Relaxed structures: InGaO3

In InGaO3, a fraction x of the In atoms was replaced by Al. Every composition used one cell of 30 atoms with 6 of these sites, and the atoms and the lattice relaxed.

AlIn5Ga6O18 (P1), relaxed in PBEsol (VASP):
30
Lattice="0.0675 5.0821 2.941 -0.047 -5.1256 3.0165 15.0594 0.167 0.0517" pbc="T T T"
Ga 9.632 -1.583 1.03
O 7.973 1.494 1.069
O 12.282 1.861 1.126
O 1.904 -1.742 1.154
O 7.751 -1.433 1.165
O 10.479 -0.163 1.806
Ga 7.108 0.127 1.917
O 5.221 0.329 1.882
Ga 1.958 -3.348 2.035
In 12.582 -0.015 2.002
Ga 12.305 3.449 2.067
In 2.49 3.541 2.095
O 5.357 -3.391 2.317
O 14.737 -0.226 2.27
O 10.412 3.388 2.279
O 13.229 3.511 3.641
O 2.623 -3.251 3.758
O 7.129 0.078 3.761
Ga 4.509 -3.368 3.935
In 10.054 -3.384 3.983
In 4.966 0.057 3.989
Al 15.093 3.567 3.962
O 12.772 -0.183 4.116
Ga 14.639 0.114 4.091
O 2.866 0.292 4.226
O 0.171 1.631 4.536
O 4.587 -1.79 4.895
O 9.712 1.906 4.897
In 7.541 1.718 4.981
O 0.347 -1.262 5.177

AlInGa2O6 (P31), relaxed in PBEsol (VASP):
{"group": "P3_1", "cell": {"a": 5.798, "c": 14.752}, "sites": [["Al", "3a", 0.3201, 0.0156, 0.6671], ["Ga", "3a", 0.0026, 0.6447, 0.1405], ["Ga", "3a", 0.3445, 0.0085, 0.3017], ["In", "3a", 0.0231, 0.7174, 0.4993], ["O", "3a", 0.0242, 0.3411, 0.1322], ["O", "3a", 0.0385, 0.7635, 0.3572], ["O", "3a", 0.052, 0.3649, 0.5087], ["O", "3a", 0.0522, 0.6805, 0.6441], ["O", "3a", 0.3455, 0.0865, 0.5401], ["O", "3a", 0.4153, 0.3331, 0.347]]}

Al5InGa6O18 (P1), relaxed in PBEsol (VASP):
30
Lattice="0.0744 4.9469 2.8505 -0.0293 -4.9269 2.8158 14.2669 0.1511 0.1141" pbc="T T T"
Al 9.641 1.472 1.095
O 11.577 1.66 1.051
Ga 4.221 1.724 1.194
O 7.307 -1.565 1.294
O 7.781 1.233 1.398
O 10.109 -0.223 1.564
Al 11.972 0.016 1.661
O 13.894 0.117 1.826
Ga 1.895 -3.045 1.87
O 9.749 2.985 2.146
In 7.14 -3.464 2.216
O 9.285 -3.18 2.151
Ga 6.739 -0.053 2.173
O 4.884 0.406 2.291
O 5.027 -3.497 2.418
O 12.491 3.659 3.325
O 12.046 -0.187 3.502
Al 0.081 3.522 3.481
O 2.375 -2.792 3.638
Ga 13.873 0.327 3.653
O 1.998 3.408 3.66
Ga 9.255 3.248 3.9
O 6.626 -0.196 3.995
Al 4.715 0.096 4.114
O 2.847 0.395 4.178
O 0.136 1.812 4.199
Ga 11.55 -1.582 4.595
O 0.506 -1.022 4.576
O 4.247 -1.522 4.748
Al 2.35 -1.274 4.725

AlGaO3 (P61), relaxed in r2SCAN (VASP):
{"group": "P6_1", "cell": {"a": 5.622, "c": 13.981}, "sites": [["Al", "6a", 0.0314, 0.7488, 0.5018], ["Ga", "6a", 0.0378, 0.6427, 0.1365], ["O", "6a", 0.0012, 0.2989, 0.1385], ["O", "6a", 0.0693, 0.4421, 0.5063], ["O", "6a", 0.09, 0.7936, 0.3692]]}

AlGaO3 (P61), relaxed in PBEsol (VASP):
{"group": "P6_1", "cell": {"a": 5.633, "c": 14.018}, "sites": [["Al", "6a", 0.0311, 0.747, 0.5018], ["Ga", "6a", 0.0353, 0.6429, 0.1365], ["O", "6a", 0.0005, 0.3005, 0.1383], ["O", "6a", 0.0698, 0.4396, 0.5064], ["O", "6a", 0.0892, 0.7922, 0.3694]]}
